Relaxed structures from a DFT study of Fe on Zn's site at the I1 stacking fault on (0001) in ZnO (P63mc)

They can include metastable forms and reference structures, such as a clean host or a free molecule. Learned potentials proposed many of the starting structures, and made any amorphous part.

A guest at one site (FeO108Zn107, charge +1, net moment 5 μB), relaxed in r2SCAN:
216
Lattice="9.7068 -5.6042 0 0 11.2085 0 -1.6178 0.934 23.4646" pbc="T T T"
Zn 4.854 -2.802 0.003
Zn 8.089 -2.802 0.002
Zn 0 0 0.003
Zn 3.236 -0.002 0.01
Zn 6.472 0 0.003
Zn 1.616 2.803 0.009
Zn 4.855 2.803 0.01
Zn 8.09 2.803 0.003
Zn 0 5.605 0.002
Zn 3.236 5.605 0.003
Zn 6.472 5.605 0.003
Zn 1.618 8.406 0.002
O 4.854 -2.803 1.975
O 8.09 -2.803 1.975
O 0 0 1.976
O 3.236 -0.001 1.98
O 6.472 -0.001 1.976
O 1.618 2.802 1.98
O 4.854 2.802 1.98
O 8.089 2.801 1.975
O 0.001 5.604 1.975
O 3.236 5.604 1.976
O 6.471 5.604 1.975
O 1.618 8.406 1.975
Zn 6.472 -3.737 2.607
Zn 4.855 -0.935 2.609
Zn 8.09 -0.935 2.607
Zn -0.001 1.867 2.61
Zn 3.235 1.868 2.611
Zn 6.472 1.867 2.609
Zn 1.618 4.67 2.61
Zn 4.854 4.671 2.609
Zn 8.089 4.67 2.607
Zn 0 7.472 2.607
Zn 3.236 7.472 2.607
Zn 1.617 10.273 2.609
O 6.472 -3.737 4.585
O 1.618 -0.935 4.586
O 4.854 -0.935 4.586
O 8.09 -0.935 4.585
O 0.001 1.867 4.587
O 3.235 1.867 4.588
O 6.472 1.867 4.586
O 1.618 4.669 4.586
O 4.854 4.669 4.586
O 8.09 4.669 4.585
O 0.001 7.471 4.584
O 3.236 7.471 4.584
Zn 8.09 -2.803 5.211
Zn 0.001 -0.001 5.211
Zn 3.236 -0.001 5.211
Zn 6.472 -0.001 5.21
Zn 1.618 2.801 5.214
Zn 4.854 2.801 5.211
Zn 8.09 2.801 5.209
Zn 0.001 5.603 5.21
Zn 3.236 5.603 5.211
Zn 6.472 5.603 5.21
Zn 1.618 8.405 5.209
Zn 4.854 8.405 5.209
O 8.091 -2.804 7.193
O 0.001 0 7.193
O 3.236 0 7.193
O 6.473 -0.002 7.192
O 1.618 2.801 7.197
O 4.853 2.8 7.193
O 8.09 2.801 7.191
O 0.002 5.602 7.193
O 3.235 5.602 7.193
O 6.471 5.602 7.192
O 1.618 8.405 7.192
O 4.854 8.405 7.191
Zn 6.472 -3.738 7.808
Zn 1.618 -0.935 7.809
Zn 4.854 -0.936 7.808
Zn 8.09 -0.936 7.81
Zn 0 1.866 7.814
Zn 3.237 1.866 7.813
Zn 6.472 1.867 7.808
Zn 1.618 4.669 7.813
Zn 4.854 4.668 7.81
Zn 8.09 4.669 7.808
Zn 0.001 7.471 7.808
Zn 3.236 7.471 7.808
O 6.473 -3.736 9.794
O 1.619 -0.933 9.796
O 4.853 -0.935 9.794
O 8.091 -0.936 9.797
O 0.001 1.867 9.803
O 3.236 1.867 9.802
O 6.471 1.868 9.794
O 1.619 4.669 9.802
O 4.853 4.668 9.796
O 8.091 4.67 9.794
O 0.001 7.47 9.794
O 3.237 7.47 9.794
Zn 4.854 -2.803 10.406
Zn 8.087 -2.803 10.41
Zn 3.238 -0.003 10.41
Zn 6.472 -0.001 10.405
Zn 1.619 2.801 10.409
Zn 4.857 2.801 10.41
Zn 8.09 2.801 10.406
Zn -0.001 5.606 10.41
Zn 3.238 5.606 10.41
Zn 6.472 5.603 10.405
Zn 1.619 8.405 10.405
Zn 0 11.205 10.41
O 4.854 -2.802 12.4
O 8.091 -2.8 12.412
O 0.003 0.001 12.411
O 3.234 0 12.411
O 6.471 0.001 12.398
O 1.618 2.802 12.42
O 4.852 2.804 12.411
O 8.09 2.802 12.4
O 0 5.602 12.411
O 3.237 5.602 12.411
O 6.473 5.605 12.399
O 1.618 8.405 12.398
Zn 6.466 -1.865 13.015
Zn 1.619 0.926 12.992
Zn 4.858 0.932 13.015
Zn 8.084 0.937 13.014
Zn -0.007 3.741 12.992
Zn 3.244 3.74 12.992
Zn 6.477 3.74 13.015
Zn 1.619 6.543 13.015
Zn 4.86 6.541 13.014
Zn 8.086 6.536 13.016
Zn 0.001 9.334 13.014
Zn 3.236 9.334 13.014
O 8.096 -4.666 15.001
O 3.231 -1.863 15
O 6.478 -1.866 15
O 4.847 0.938 15.001
O 8.091 0.928 15
O 1.618 1 15.028
O 0.057 3.704 15.029
O 3.179 3.703 15.029
O 6.465 3.738 15
O 1.618 6.531 15
O 4.852 6.532 15
O 0.005 9.346 15
Zn 4.854 -2.802 15.628
Zn 8.064 -2.812 15.639
Zn 3.258 -0.017 15.639
Zn 6.469 0.002 15.634
Fe 1.618 2.802 15.632
Zn 4.879 2.792 15.639
Zn 8.089 2.803 15.628
Zn -0.003 5.632 15.638
Zn 3.24 5.632 15.638
Zn 6.474 5.606 15.634
Zn 1.618 8.404 15.634
Zn -0.021 11.192 15.639
O 1.618 2.802 17.531
O 4.854 -2.802 17.6
O 8.097 -2.802 17.603
O 0.004 0.007 17.603
O 3.232 0.007 17.603
O 6.472 0 17.606
O 4.846 2.802 17.603
O 8.089 2.803 17.6
O 0.004 5.598 17.603
O 3.232 5.598 17.603
O 6.471 5.604 17.605
O 1.618 8.407 17.605
Zn 6.468 -1.868 18.247
Zn 8.088 0.937 18.247
Zn 6.475 3.737 18.247
Zn 4.855 6.542 18.247
Zn -0.001 9.338 18.248
Zn 3.237 9.338 18.247
Zn 1.618 0.908 18.263
Zn 4.859 0.931 18.253
Zn -0.022 3.75 18.263
Zn 3.258 3.749 18.263
Zn 1.618 6.545 18.253
Zn 8.084 6.535 18.253
O 8.09 -4.669 20.217
O 3.235 -1.865 20.215
O 6.473 -1.869 20.214
O 1.618 0.943 20.213
O 4.852 0.935 20.217
O 8.091 0.933 20.214
O 0.007 3.732 20.212
O 3.228 3.733 20.212
O 6.469 3.736 20.215
O 1.618 6.538 20.217
O 4.851 6.537 20.214
O 0 9.343 20.215
Zn 4.853 -2.802 20.858
Zn 8.087 -2.803 20.862
Zn 3.237 0 20.863
Zn 6.472 0 20.859
Zn 1.618 2.803 20.878
Zn 4.855 2.801 20.863
Zn 8.089 2.803 20.858
Zn 0 5.607 20.862
Zn 3.235 5.607 20.863
Zn 6.47 5.604 20.859
Zn 1.618 8.408 20.859
Zn -0.002 11.208 20.863
O 4.854 -2.802 22.827
O 8.091 -2.801 22.829
O 0.002 0.001 22.829
O 3.234 0.001 22.829
O 6.471 0 22.828
O 1.618 2.802 22.838
O 4.852 2.803 22.829
O 8.089 2.802 22.827
O 0 5.603 22.829
O 3.236 5.603 22.829
O 6.472 5.605 22.828
O 1.618 8.406 22.828

A guest at one site (FeO108Zn107, charge +1, net moment 5 μB), relaxed in r2SCAN:
216
Lattice="9.7068 -5.6042 0 0 11.2085 0 -1.6178 0.934 23.4646" pbc="T T T"
O 0 0 1.883
O 4.852 -2.802 1.959
O 8.092 -2.809 1.956
O 3.227 0 1.956
O 6.471 0 1.954
O 1.614 2.795 1.956
O 4.854 2.802 1.959
O 8.093 2.808 1.956
O 0 5.603 1.959
O 3.235 5.604 1.954
O 6.479 5.604 1.956
O 1.613 8.413 1.956
Zn 6.465 -3.733 2.606
Zn 1.64 -0.947 2.616
Zn 4.856 -0.934 2.601
Zn 8.087 -0.932 2.6
Zn -0.001 1.893 2.616
Zn 3.241 1.871 2.606
Zn 6.47 1.865 2.601
Zn 1.619 4.672 2.601
Zn 4.85 4.67 2.601
Zn 8.066 4.657 2.616
Zn 0 7.466 2.606
Zn 3.237 7.469 2.601
O 6.472 -3.737 4.571
O 1.61 -0.93 4.566
O 4.851 -0.933 4.568
O 8.089 -0.937 4.568
O 0 1.859 4.566
O 3.234 1.867 4.571
O 6.473 1.869 4.568
O 1.617 4.667 4.568
O 4.856 4.671 4.568
O 8.096 4.674 4.566
O 0 7.473 4.571
O 3.233 7.474 4.568
Zn 4.852 -2.802 5.212
Zn 8.087 -2.802 5.216
Zn 0 0 5.232
Zn 3.237 0.001 5.216
Zn 6.471 0 5.211
Zn 1.619 2.803 5.216
Zn 4.854 2.802 5.212
Zn 8.089 2.8 5.216
Zn 0 5.603 5.212
Zn 3.236 5.604 5.211
Zn 6.47 5.605 5.216
Zn 1.618 8.404 5.216
O 4.854 -2.803 7.182
O 8.09 -2.804 7.183
O 0 0 7.192
O 3.234 -0.001 7.183
O 6.471 0 7.181
O 1.616 2.801 7.183
O 4.853 2.802 7.181
O 8.089 2.804 7.183
O 0 5.604 7.182
O 3.236 5.604 7.181
O 6.473 5.603 7.183
O 1.618 8.408 7.183
Zn 6.471 -3.736 7.822
Zn 1.619 -0.935 7.829
Zn 4.854 -0.935 7.821
Zn 8.089 -0.934 7.821
Zn 0 1.87 7.829
Zn 3.236 1.868 7.822
Zn 6.471 1.867 7.821
Zn 1.618 4.67 7.821
Zn 4.853 4.67 7.821
Zn 8.087 4.669 7.829
Zn 0 7.472 7.822
Zn 3.236 7.472 7.821
O 6.471 -3.736 9.794
O 1.618 -0.934 9.799
O 4.853 -0.934 9.794
O 8.089 -0.935 9.794
O 0 1.868 9.799
O 3.236 1.868 9.794
O 6.472 1.868 9.794
O 1.618 4.67 9.794
O 4.854 4.67 9.794
O 8.089 4.67 9.799
O 0 7.472 9.794
O 3.235 7.472 9.794
Zn 4.853 -2.802 10.428
Zn 8.088 -2.802 10.431
Zn 0 0 10.433
Zn 3.237 0.001 10.43
Zn 6.471 -0.001 10.428
Zn 1.619 2.803 10.43
Zn 4.854 2.802 10.428
Zn 8.089 2.801 10.43
Zn 0 5.603 10.428
Zn 3.236 5.604 10.428
Zn 6.471 5.605 10.431
Zn 1.618 8.405 10.43
O 4.853 -2.802 12.41
O 8.088 -2.803 12.412
O -0.001 0 12.414
O 3.235 0 12.411
O 6.471 -0.001 12.41
O 1.618 2.802 12.412
O 4.854 2.803 12.41
O 8.089 2.802 12.412
O 0 5.603 12.41
O 3.236 5.604 12.41
O 6.472 5.605 12.412
O 1.617 8.406 12.411
Zn 8.088 -4.67 13.042
Zn 3.235 -1.868 13.036
Zn 6.471 -1.869 13.037
Zn 1.617 0.934 13.038
Zn 4.854 0.934 13.035
Zn 8.089 0.933 13.036
Zn -0.001 3.735 13.037
Zn 3.236 3.736 13.036
Zn 6.472 3.737 13.037
Zn 1.618 6.537 13.035
Zn 4.853 6.538 13.037
Zn 0 9.34 13.038
O 8.088 -4.67 15.025
O 3.236 -1.869 15.018
O 6.472 -1.869 15.019
O 1.616 0.933 15.02
O 4.853 0.934 15.017
O 8.089 0.934 15.018
O -0.001 3.735 15.019
O 3.235 3.736 15.018
O 6.471 3.737 15.019
O 1.617 6.538 15.016
O 4.854 6.538 15.019
O -0.001 9.341 15.02
Zn 4.853 -2.803 15.636
Zn 8.088 -2.802 15.641
Zn 0 0 15.641
Zn 3.235 0 15.634
Zn 6.471 0 15.634
Zn 1.617 2.802 15.636
Zn 4.853 2.802 15.634
Zn 8.088 2.802 15.636
Zn 0 5.604 15.634
Zn 3.235 5.604 15.634
Zn 6.47 5.604 15.641
Zn 1.617 8.406 15.634
O 4.854 -2.803 17.624
O 8.089 -2.802 17.63
O -0.001 0 17.63
O 3.235 0.001 17.62
O 6.47 -0.001 17.62
O 1.617 2.802 17.623
O 4.854 2.802 17.62
O 8.089 2.803 17.623
O 0 5.603 17.62
O 3.236 5.605 17.62
O 6.471 5.604 17.63
O 1.616 8.406 17.62
Zn 8.089 -4.67 18.234
Zn 3.234 -1.868 18.23
Zn 6.468 -1.866 18.235
Zn 1.621 0.935 18.235
Zn 4.853 0.934 18.231
Zn 8.089 0.933 18.23
Zn 0.002 3.738 18.235
Zn 3.236 3.737 18.23
Zn 6.47 3.733 18.235
Zn 1.617 6.538 18.231
Zn 4.85 6.539 18.235
Zn 0 9.337 18.235
O 8.088 -4.671 20.238
O 3.235 -1.869 20.217
O 6.473 -1.869 20.23
O 1.616 0.932 20.23
O 4.853 0.934 20.219
O 8.088 0.934 20.217
O -0.003 3.735 20.23
O 3.235 3.736 20.217
O 6.47 3.738 20.23
O 1.617 6.538 20.219
O 4.854 6.536 20.23
O 0 9.342 20.23
Zn 4.848 -2.8 20.833
Zn 8.088 -2.794 20.808
Zn 0.007 -0.005 20.808
Zn 3.24 -0.003 20.832
Zn 6.471 0.006 20.832
Zn 1.622 2.805 20.833
Zn 4.847 2.799 20.832
Zn 8.088 2.796 20.833
Zn -0.001 5.61 20.832
Zn 3.23 5.601 20.832
Zn 6.463 5.599 20.809
Zn 1.622 8.403 20.832
O 8.088 -2.868 22.845
O 4.859 -2.806 22.818
O -0.058 0.033 22.845
O 3.228 -0.002 22.818
O 6.476 -0.005 22.818
O 1.611 2.798 22.818
O 4.855 2.809 22.818
O 8.088 2.809 22.818
O -0.006 5.599 22.818
O 3.242 5.602 22.818
O 6.528 5.637 22.845
O 1.615 8.413 22.818
Fe 8.089 -4.67 23.448
Zn 4.853 0.934 23.445
Zn 1.617 6.538 23.445
Zn 3.237 -1.87 23.452
Zn 6.449 -1.851 23.456
Zn 1.643 0.944 23.456
Zn 8.089 0.937 23.452
Zn 3.233 3.735 23.452
Zn 6.467 3.709 23.456
Zn 0.021 3.753 23.456
Zn 4.827 6.548 23.456
Zn 0.003 9.313 23.456
